Relaxed surfaces of NiZnCu2 (P4/mmm)

Miller indices refer to the conventional cell with roughly a = 3.6 Å, c = 3.6 Å. A slab's termination, or an adsorbate's site, needn't be the most stable one. Unless it was free, the lattice is the bulk crystal's, which may come from another functional.

A (111) slab (14 Cu, 7 Ni and 7 Zn atoms), relaxed in r2SCAN:
28
Lattice="5.0111 0 0 2.5056 4.4397 0 0 0 26.5506" pbc="T T F"
Zn 2.506 3.031 6.994
Cu 1.256 0.803 7.089
Cu 3.755 0.803 7.089
Ni 5.011 3.022 7.193
Ni 2.506 1.616 9.12
Cu 3.75 3.828 9.146
Cu 6.273 3.828 9.146
Zn 5.011 1.594 9.157
Zn 2.506 0.201 11.199
Ni 5.011 0.196 11.215
Cu 3.757 2.416 11.207
Cu 6.265 2.416 11.207
Cu 1.253 1.004 13.275
Cu 3.758 1.004 13.275
Zn 2.506 3.223 13.275
Ni 5.011 3.223 13.275
Ni 2.506 1.811 15.336
Cu 3.757 4.031 15.344
Cu 6.265 4.031 15.344
Zn 5.011 1.806 15.351
Zn 2.506 0.413 17.394
Ni 5.011 0.391 17.431
Cu 3.75 2.619 17.404
Cu 6.273 2.619 17.404
Ni 5.011 3.425 19.357
Cu 1.25 1.205 19.461
Cu 3.761 1.205 19.461
Zn 2.506 3.415 19.556

A (001) slab (8 Cu, 4 Ni and 4 Zn atoms), relaxed in r2SCAN with the first 8 atoms held:
16
Lattice="3.5434 0 0 0 3.5434 0 0 0 26.968" pbc="T T F"
Ni 0 0 10.735
Zn 1.772 1.772 10.735
Cu 1.772 0 12.568
Cu 0 1.772 12.568
Ni 0 0 14.4
Zn 1.772 1.772 14.4
Cu 1.772 0 16.233
Cu 0 1.772 16.233
Zn 1.772 1.772 7.01
Ni 0 0 7.218
Cu 1.772 0 8.911
Cu 0 1.772 8.911
Zn 1.772 1.772 18.049
Ni 0 0 18.086
Cu 1.772 0 19.83
Cu 0 1.772 19.83

A (100) slab (8 Cu, 4 Ni and 4 Zn atoms), relaxed in r2SCAN with the first 8 atoms held:
16
Lattice="3.5434 0 0 0 3.6652 0 0 0 26.5419" pbc="T T F"
Ni 0 0 10.613
Cu 1.772 1.833 10.613
Zn 1.772 0 12.385
Cu 0 1.833 12.385
Ni 0 0 14.157
Cu 1.772 1.833 14.157
Zn 1.772 0 15.929
Cu 0 1.833 15.929
Cu 1.772 1.833 7.075
Ni 0 0 7.181
Zn 1.772 0 8.832
Cu 0 1.833 8.83
Ni 0 0 17.71
Cu 1.772 1.833 17.697
Cu 0 1.833 19.391
Zn 1.772 0 19.453

A (221) slab (36 Cu, 18 Ni and 18 Zn atoms), relaxed in r2SCAN:
72
Lattice="5.0111 0 0 0 15.4934 0 0 0 24.809" pbc="T T F"
Cu 1.276 1.264 7.209
Cu 3.735 1.264 7.209
Zn 0 14.64 7.618
Zn 2.506 6.893 7.69
Ni 0 6.846 7.846
Ni 2.506 14.698 7.812
Cu 1.27 4.767 8.256
Cu 3.741 4.767 8.256
Cu 1.253 12.557 8.277
Cu 3.758 12.557 8.277
Zn 2.506 10.417 8.726
Zn 0 2.696 8.802
Ni 2.506 2.658 8.87
Ni 0 10.458 8.925
Cu 1.259 8.32 9.349
Cu 3.752 8.32 9.349
Cu 1.235 0.529 9.512
Cu 3.776 0.529 9.512
Ni 2.506 6.126 10.027
Ni 0 13.872 10.042
Zn 0 6.115 10.071
Zn 2.506 13.874 10.083
Cu 1.253 3.975 10.637
Cu 3.758 3.975 10.637
Cu 1.261 11.73 10.625
Cu 3.75 11.73 10.625
Ni 0 1.866 11.249
Zn 0 9.568 11.198
Ni 2.506 9.589 11.173
Zn 2.506 1.853 11.258
Cu 1.259 7.454 11.778
Cu 3.752 7.454 11.778
Cu 1.25 15.209 11.845
Cu 3.762 15.209 11.845
Ni 0 5.316 12.405
Zn 2.506 5.316 12.405
Zn 0 13.062 12.405
Ni 2.506 13.062 12.405
Cu 1.259 3.177 13.031
Cu 3.752 3.177 13.031
Cu 1.25 10.915 12.964
Cu 3.762 10.915 12.964
Ni 2.506 1.042 13.636
Zn 0 1.063 13.611
Ni 0 8.765 13.56
Zn 2.506 8.778 13.551
Cu 1.253 6.656 14.172
Cu 3.758 6.656 14.172
Cu 1.261 14.394 14.184
Cu 3.75 14.394 14.184
Zn 0 4.516 14.738
Zn 2.506 12.25 14.726
Ni 2.506 4.505 14.782
Ni 0 12.252 14.767
Cu 1.235 10.102 15.297
Cu 3.776 10.102 15.297
Cu 1.259 2.311 15.46
Cu 3.752 2.311 15.46
Ni 0 0.173 15.884
Ni 2.506 7.973 15.939
Zn 0 7.935 16.007
Zn 2.506 0.214 16.083
Cu 1.253 13.567 16.532
Cu 3.758 13.567 16.532
Cu 1.27 5.864 16.553
Cu 3.741 5.864 16.553
Ni 0 3.785 16.963
Ni 2.506 11.427 16.997
Zn 2.506 3.738 17.119
Zn 0 11.485 17.191
Cu 1.276 9.367 17.6
Cu 3.735 9.367 17.6
